Relaxed structures: Fm-3m NdSe(100) on Pnma Cr3C2(101)

6 cells of NdSe(100) on 3 of Cr3C2(101), with [011] along [010]; the film is strained by −0.2% and −0.6% in the plane and +0.3% along its normal. The learned potential PET-MAD placed the film on the substrate, for up to three pairs of terminations. DFT then relaxed up to 6 Å on each side of the interface, with the rest of the substrate held and the rest of the film rigid, and the same atoms of each slab alone.

The strained slab of Fm-3m NdSe(100) alone (24 Nd and 24 Se atoms), relaxed in r2SCAN+rVV10:
48
Lattice="8.3694 0 0 0 12.6128 0 0 0 23.04" pbc="T T F"
Se 3.513 0.61 6.898
Se 7.698 0.61 6.898
Se 3.513 4.815 6.898
Se 7.698 4.814 6.897
Se 3.513 9.019 6.898
Se 7.698 9.019 6.898
Nd 1.421 2.713 7.305
Nd 5.606 2.713 7.305
Nd 1.421 6.917 7.305
Nd 5.606 6.917 7.305
Nd 1.421 11.121 7.306
Nd 5.606 11.121 7.305
Nd 3.514 0.608 9.984
Nd 7.698 0.608 9.983
Nd 3.514 4.812 9.983
Nd 7.698 4.812 9.983
Nd 3.514 9.016 9.984
Nd 7.698 9.016 9.984
Se 1.421 2.71 10.147
Se 5.606 2.71 10.147
Se 1.421 6.914 10.147
Se 5.606 6.914 10.147
Se 1.421 11.118 10.147
Se 5.606 11.118 10.147
Se 3.515 0.605 13.016
Se 7.699 0.605 13.016
Se 3.515 4.809 13.016
Se 7.699 4.809 13.016
Se 3.515 9.014 13.016
Se 7.699 9.014 13.016
Nd 1.422 2.706 13.057
Nd 5.607 2.706 13.057
Nd 1.422 6.911 13.057
Nd 5.607 6.911 13.057
Nd 1.422 11.115 13.057
Nd 5.607 11.115 13.057
Nd 3.514 0.609 15.932
Nd 7.698 0.609 15.932
Nd 3.514 4.813 15.932
Nd 7.698 4.813 15.932
Nd 3.514 9.018 15.932
Nd 7.698 9.018 15.932
Se 1.422 2.711 16.256
Se 5.607 2.711 16.256
Se 1.422 6.916 16.256
Se 5.607 6.916 16.256
Se 1.422 11.12 16.256
Se 5.607 11.12 16.256

The interface (72 C, 108 Cr, 24 Nd and 24 Se atoms), relaxed in r2SCAN+rVV10:
228
Lattice="8.3694 0 0 0 12.6128 0 0 0 40.32" pbc="T T F"
C 0.696 3.615 7.044
C 3.486 3.615 7.044
C 6.276 3.615 7.044
Cr 2.092 2.357 7.524
Cr 4.882 2.357 7.524
Cr 7.671 2.357 7.524
Cr 2.092 4.937 7.466
Cr 4.882 4.937 7.466
Cr 7.672 4.937 7.466
Cr 2.091 12.377 8.063
Cr 4.881 12.377 8.063
Cr 7.671 12.377 8.063
C 0.696 11.024 8.225
C 3.486 11.024 8.225
C 6.275 11.024 8.225
C 0.697 1.196 8.488
C 3.487 1.196 8.488
C 6.276 1.196 8.488
C 0.697 5.837 8.558
C 3.487 5.837 8.558
C 6.276 5.837 8.558
Cr 2.092 9.924 9.011
Cr 4.881 9.924 9.011
Cr 7.671 9.924 9.011
Cr 0.697 3.726 9.134
Cr 3.487 3.726 9.134
Cr 6.276 3.726 9.134
Cr 0.697 7.714 9.099
Cr 3.487 7.714 9.099
Cr 6.277 7.714 9.099
Cr 2.091 1.59 9.928
Cr 4.88 1.59 9.928
Cr 7.67 1.59 9.928
Cr 2.091 5.743 9.96
Cr 4.88 5.743 9.96
Cr 7.67 5.743 9.96
Cr 0.696 12.004 10.08
Cr 3.486 12.004 10.08
Cr 6.275 12.004 10.08
C 2.092 7.979 10.397
C 4.882 7.979 10.397
C 7.672 7.979 10.397
C 2.092 3.56 10.592
C 4.882 3.56 10.592
C 7.672 3.56 10.592
Cr 0.697 9.424 11.014
Cr 3.487 9.424 11.014
Cr 6.276 9.424 11.014
C 2.093 10.872 11.041
C 4.883 10.872 11.041
C 7.673 10.872 11.041
C 0.698 1.193 11.43
C 3.487 1.193 11.43
C 6.277 1.193 11.43
Cr 0.696 4.518 11.679
Cr 3.485 4.518 11.679
Cr 6.275 4.518 11.679
Cr 0.696 7.054 11.785
Cr 3.486 7.054 11.785
Cr 6.276 7.054 11.785
Cr 2.092 12.585 12.209
Cr 4.882 12.585 12.209
Cr 7.672 12.585 12.209
Cr 2.092 2.496 12.3
Cr 4.882 2.496 12.3
Cr 7.672 2.496 12.3
C 2.092 5.823 12.492
C 4.882 5.823 12.492
C 7.672 5.823 12.492
C 0.697 8.757 12.925
C 3.487 8.757 12.925
C 6.277 8.757 12.925
Cr 2.092 10.207 12.97
Cr 4.882 10.207 12.97
Cr 7.672 10.207 12.97
C 0.697 3.443 13.398
C 3.487 3.443 13.398
C 6.277 3.443 13.398
C 0.697 11.666 13.463
C 3.487 11.666 13.463
C 6.277 11.666 13.463
Cr 2.092 7.675 13.9
Cr 4.882 7.675 13.9
Cr 7.672 7.675 13.9
Cr 0.697 1.313 14.017
Cr 3.487 1.313 14.017
Cr 6.277 1.313 14.017
Cr 0.697 5.395 14.006
Cr 3.487 5.395 14.006
Cr 6.277 5.395 14.006
Cr 2.092 3.366 14.853
Cr 4.882 3.366 14.853
Cr 7.672 3.366 14.853
Cr 2.092 11.896 14.864
Cr 4.882 11.896 14.864
Cr 7.672 11.896 14.864
Cr 0.697 9.616 14.97
Cr 3.487 9.616 14.97
Cr 6.277 9.616 14.97
C 2.092 5.625 15.407
C 4.882 5.625 15.407
C 7.672 5.625 15.407
C 2.092 1.236 15.471
C 4.882 1.236 15.471
C 7.672 1.236 15.471
Cr 0.697 7.084 15.9
Cr 3.487 7.084 15.9
Cr 6.277 7.084 15.9
C 2.092 8.534 15.945
C 4.882 8.534 15.945
C 7.672 8.534 15.945
C 0.697 11.469 16.378
C 3.487 11.469 16.378
C 6.277 11.469 16.378
Cr 0.702 2.218 16.584
Cr 3.483 2.218 16.584
Cr 6.277 2.208 16.583
Cr 0.704 4.711 16.66
Cr 3.481 4.711 16.66
Cr 6.277 4.712 16.66
Cr 2.092 10.223 17.052
Cr 4.874 10.224 17.065
Cr 7.68 10.224 17.065
Cr 2.092 0.181 17.168
Cr 4.878 0.181 17.165
Cr 7.675 0.182 17.165
C 2.092 3.497 17.475
C 4.875 3.497 17.461
C 7.679 3.497 17.461
C 0.702 6.413 17.822
C 3.483 6.413 17.822
C 6.277 6.415 17.827
Cr 2.092 7.868 17.886
Cr 4.876 7.878 17.881
Cr 7.678 7.878 17.881
C 0.709 1.133 18.267
C 3.475 1.133 18.267
C 6.277 1.126 18.278
C 0.7 9.316 18.462
C 3.485 9.317 18.462
C 6.277 9.312 18.512
Cr 4.862 5.321 18.73
Cr 7.692 5.321 18.73
Cr 6.277 11.525 18.735
Cr 2.092 5.329 18.8
Cr 0.721 11.553 18.815
Cr 3.464 11.553 18.816
Cr 6.277 3.087 18.929
Cr 0.71 3.074 18.975
Cr 3.474 3.074 18.975
Cr 2.092 0.937 19.705
Cr 4.857 0.931 19.687
Cr 7.697 0.931 19.688
Cr 2.092 9.623 19.751
Cr 4.858 9.603 19.811
Cr 7.696 9.603 19.811
Cr 0.702 7.394 19.933
Cr 3.483 7.394 19.932
Cr 6.277 7.37 19.88
C 4.863 11.516 20.131
C 7.691 11.516 20.131
C 2.092 11.518 20.235
C 2.092 3.499 20.418
C 4.874 3.489 20.423
C 7.68 3.489 20.423
C 4.895 6.269 20.634
C 7.659 6.269 20.635
Cr 0.654 4.924 20.81
Cr 3.531 4.924 20.81
Cr 6.277 4.901 20.773
C 2.092 6.285 20.756
Cr 6.277 12.132 21.238
Cr 6.277 2.301 21.263
Cr 0.655 2.286 21.414
Cr 3.529 2.286 21.414
Cr 0.655 12.131 21.469
Cr 3.529 12.131 21.469
C 4.925 0.941 21.705
C 7.629 0.941 21.706
C 2.092 0.959 21.68
Nd 2.093 9.2 22.834
Nd 6.278 9.386 22.826
Nd 2.093 5.14 23.396
Nd 6.278 5.179 23.503
Nd 6.277 0.823 23.862
Se 4.196 7.34 23.924
Se 8.359 7.34 23.925
Se 0.127 11.239 23.878
Se 4.058 11.239 23.878
Se 0.044 3.044 23.983
Se 4.141 3.044 23.982
Nd 2.093 0.878 24.074
Se 6.278 5.141 26.759
Se 2.093 5.153 26.788
Se 6.278 9.337 26.807
Se 6.278 0.917 26.888
Nd 0.004 3.033 26.914
Nd 4.182 3.033 26.914
Nd 4.188 7.259 26.874
Nd 8.368 7.259 26.874
Se 2.093 9.326 26.862
Nd 0.002 11.415 26.89
Nd 4.185 11.415 26.89
Se 2.093 0.919 26.982
Se 0.001 3.025 29.832
Se 4.186 3.025 29.832
Se 0.001 7.23 29.832
Se 4.186 7.23 29.832
Se 0.001 11.434 29.832
Se 4.186 11.434 29.832
Nd 2.093 0.923 29.872
Nd 6.278 0.923 29.872
Nd 2.093 5.127 29.872
Nd 6.278 5.127 29.872
Nd 2.093 9.331 29.872
Nd 6.278 9.331 29.872
Nd 0 3.029 32.748
Nd 4.184 3.029 32.748
Nd 0 7.234 32.748
Nd 4.184 7.234 32.748
Nd 0 11.438 32.748
Nd 4.184 11.438 32.748
Se 2.093 0.927 33.072
Se 6.278 0.927 33.072
Se 2.093 5.132 33.072
Se 6.278 5.132 33.072
Se 2.093 9.336 33.072
Se 6.278 9.336 33.072

The interface (72 C, 108 Cr, 24 Nd and 24 Se atoms), relaxed in r2SCAN+rVV10:
228
Lattice="8.3694 0 0 0 12.6128 0 0 0 40.32" pbc="T T F"
Cr 2.091 2.133 7.352
Cr 4.881 2.133 7.352
Cr 7.671 2.133 7.352
C 0.695 0.749 7.507
C 3.485 0.749 7.507
C 6.274 0.749 7.507
C 0.696 3.456 7.936
C 3.486 3.456 7.936
C 6.276 3.456 7.936
C 0.695 8.026 7.952
C 3.484 8.026 7.952
C 6.274 8.026 7.952
Cr 0.696 9.927 8.347
Cr 3.486 9.927 8.347
Cr 6.276 9.927 8.347
Cr 2.092 12.276 8.279
Cr 4.882 12.276 8.279
Cr 7.672 12.276 8.279
Cr 0.696 6.175 8.44
Cr 3.486 6.175 8.44
Cr 6.276 6.175 8.44
Cr 2.091 3.987 9.146
Cr 4.881 3.987 9.146
Cr 7.671 3.987 9.146
Cr 2.091 8.087 9.31
Cr 4.881 8.087 9.31
Cr 7.67 8.087 9.31
Cr 0.696 1.761 9.359
Cr 3.486 1.761 9.359
Cr 6.276 1.761 9.359
C 2.091 10.311 9.622
C 4.881 10.311 9.622
C 7.671 10.311 9.622
C 2.091 5.928 9.787
C 4.881 5.928 9.787
C 7.671 5.928 9.787
C 2.094 0.594 10.314
C 4.883 0.594 10.314
C 7.673 0.594 10.314
Cr 0.697 11.749 10.275
Cr 3.487 11.749 10.275
Cr 6.276 11.749 10.275
C 0.698 3.538 10.736
C 3.487 3.538 10.736
C 6.277 3.538 10.736
Cr 0.694 6.848 10.977
Cr 3.484 6.848 10.977
Cr 6.274 6.848 10.977
Cr 0.695 9.416 11.07
Cr 3.485 9.416 11.07
Cr 6.275 9.416 11.07
Cr 2.092 2.304 11.473
Cr 4.882 2.304 11.473
Cr 7.672 2.304 11.473
Cr 2.093 4.828 11.547
Cr 4.882 4.828 11.547
Cr 7.672 4.828 11.547
C 2.092 8.175 11.73
C 4.881 8.175 11.73
C 7.671 8.175 11.73
C 0.697 11.097 12.196
C 3.487 11.097 12.196
C 6.277 11.097 12.196
Cr 2.092 12.547 12.241
Cr 4.882 12.547 12.241
Cr 7.672 12.547 12.241
C 0.697 1.393 12.734
C 3.487 1.393 12.734
C 6.277 1.393 12.734
C 0.697 5.783 12.669
C 3.487 5.783 12.669
C 6.277 5.783 12.669
Cr 2.092 10.015 13.171
Cr 4.882 10.015 13.171
Cr 7.672 10.015 13.171
Cr 0.697 3.653 13.288
Cr 3.487 3.653 13.288
Cr 6.277 3.653 13.288
Cr 0.697 7.735 13.277
Cr 3.487 7.735 13.277
Cr 6.277 7.735 13.277
Cr 2.092 1.623 14.135
Cr 4.882 1.623 14.135
Cr 7.672 1.623 14.135
Cr 2.092 5.705 14.124
Cr 4.882 5.705 14.124
Cr 7.672 5.705 14.124
Cr 0.697 11.956 14.241
Cr 3.487 11.956 14.241
Cr 6.277 11.956 14.241
C 2.092 3.575 14.742
C 4.882 3.575 14.742
C 7.672 3.575 14.742
C 2.092 7.965 14.678
C 4.882 7.965 14.678
C 7.672 7.965 14.678
Cr 0.697 9.424 15.171
Cr 3.487 9.424 15.171
Cr 6.277 9.424 15.171
C 2.092 10.874 15.216
C 4.882 10.874 15.216
C 7.672 10.874 15.216
C 0.697 1.195 15.649
C 3.487 1.195 15.649
C 6.277 1.195 15.649
Cr 0.697 4.522 15.841
Cr 3.487 4.522 15.841
Cr 6.277 4.522 15.841
Cr 0.697 7.057 15.963
Cr 3.487 7.057 15.963
Cr 6.277 7.057 15.963
Cr 2.092 12.574 16.352
Cr 4.882 12.574 16.352
Cr 7.672 12.574 16.352
Cr 2.092 2.496 16.473
Cr 4.882 2.496 16.473
Cr 7.672 2.496 16.473
C 2.093 5.816 16.682
C 4.881 5.816 16.682
C 7.672 5.822 16.68
C 0.695 8.74 17.099
C 3.487 8.748 17.084
C 6.28 8.74 17.099
Cr 2.077 10.213 17.104
Cr 4.898 10.213 17.104
Cr 7.672 10.213 17.105
C 0.697 3.467 17.543
C 6.278 3.467 17.543
C 3.487 3.469 17.551
C 0.685 11.658 17.696
C 3.487 11.681 17.659
C 6.29 11.658 17.696
Cr 2.091 7.639 18.066
Cr 4.884 7.64 18.066
Cr 7.672 7.646 18.077
Cr 0.69 1.252 18.181
Cr 3.487 1.283 18.201
Cr 6.285 1.251 18.18
Cr 0.698 5.426 18.2
Cr 3.487 5.433 18.218
Cr 6.276 5.426 18.199
Cr 2.091 3.284 18.967
Cr 4.883 3.284 18.966
Cr 7.672 3.3 18.95
Cr 3.487 9.683 19.018
Cr 0.68 9.707 19.092
Cr 6.295 9.708 19.092
Cr 7.672 11.813 19.115
Cr 2.108 11.866 19.059
Cr 4.867 11.866 19.058
C 7.673 1.108 19.644
C 2.097 1.207 19.625
C 4.877 1.207 19.624
C 2.096 5.982 19.6
C 4.878 5.982 19.599
C 7.672 5.974 19.601
C 2.086 8.604 19.858
C 4.889 8.604 19.858
C 7.672 8.62 19.93
Cr 0.694 7.324 20.226
Cr 6.28 7.324 20.226
Cr 3.487 7.354 20.25
Cr 0.654 4.789 20.582
Cr 3.487 4.841 20.638
Cr 6.32 4.789 20.581
C 3.488 11.419 20.61
Cr 0.656 2.14 20.667
Cr 6.318 2.138 20.665
Cr 3.487 2.218 20.824
C 0.712 11.31 20.877
C 6.265 11.31 20.877
C 2.077 3.578 21.003
C 4.897 3.577 21.003
Cr 2.211 10.053 21.131
Cr 4.766 10.053 21.131
C 7.671 3.518 21.154
Cr 2.089 0.133 21.274
Cr 4.89 0.133 21.273
Cr 7.674 9.994 21.298
Cr 7.673 0.125 21.419
Nd 5.52 7.15 23.025
Nd 1.464 7.15 23.024
Se 3.491 0.819 23.3
Se 3.491 9.408 23.34
Nd 1.366 3.049 23.356
Nd 5.622 3.051 23.352
Se 7.676 9.095 23.699
Nd 1.175 11.34 23.651
Nd 5.807 11.339 23.651
Se 7.676 0.954 23.831
Se 3.492 5.115 23.806
Se 7.679 5.205 23.834
Se 1.402 3.004 26.538
Se 5.587 3.004 26.538
Se 1.408 7.217 26.527
Se 5.581 7.217 26.527
Nd 3.494 0.893 26.566
Nd 3.494 9.314 26.571
Nd 7.679 9.327 26.636
Se 1.425 11.405 26.628
Se 5.564 11.405 26.628
Nd 7.679 0.86 26.675
Nd 3.495 5.125 26.699
Nd 7.679 5.128 26.687
Se 3.494 0.893 29.56
Se 7.679 0.893 29.56
Nd 1.402 2.994 29.6
Nd 5.586 2.994 29.6
Se 3.494 5.097 29.56
Se 7.679 5.097 29.56
Nd 1.402 7.198 29.6
Nd 5.586 7.198 29.6
Se 3.494 9.301 29.56
Se 7.679 9.301 29.56
Nd 1.402 11.403 29.6
Nd 5.586 11.403 29.6
Nd 3.493 0.897 32.476
Nd 7.678 0.897 32.476
Nd 3.493 5.101 32.476
Nd 7.678 5.101 32.476
Nd 3.493 9.305 32.476
Nd 7.678 9.305 32.476
Se 1.402 2.999 32.8
Se 5.586 2.999 32.8
Se 1.402 7.203 32.8
Se 5.586 7.203 32.8
Se 1.402 11.408 32.8
Se 5.586 11.408 32.8
